Relaxed structures: Cu2MoTe4

In Cu2MoTe4, every Cu atom was replaced by Li or Ag. Each began in the structure of Cu2MoTe4, and the atoms and the lattice relaxed within its symmetry.

Cu2MoTe4 (I-42m), relaxed in rVV10+U (VASP):
{"group": "I-42m", "cell": {"a": 5.853, "c": 11.759}, "sites": [["Cu", "4c", 0, 0.5, 0], ["Mo", "2a", 0, 0, 0], ["Te", "8i", 0.248, 0.248, 0.8633]]}

Cu2MoTe4 (I-42m), relaxed in r2SCAN+rVV10 (VASP):
{"group": "I-42m", "cell": {"a": 5.737, "c": 11.789}, "sites": [["Cu", "4c", 0, 0.5, 0], ["Mo", "2a", 0, 0, 0], ["Te", "8i", 0.2491, 0.2491, 0.367]]}

Ag2MoTe4 (I-42m), relaxed in rVV10+U (VASP):
{"group": "I-42m", "cell": {"a": 6.196, "c": 11.585}, "sites": [["Ag", "4c", 0, 0.5, 0], ["Mo", "2a", 0, 0, 0], ["Te", "8i", 0.2296, 0.2296, 0.8528]]}

Ag2MoTe4 (I-42m), relaxed in r2SCAN+rVV10 (VASP):
{"group": "I-42m", "cell": {"a": 6.11, "c": 11.566}, "sites": [["Ag", "4c", 0, 0.5, 0], ["Mo", "2a", 0, 0, 0], ["Te", "8i", 0.2302, 0.2302, 0.8564]]}
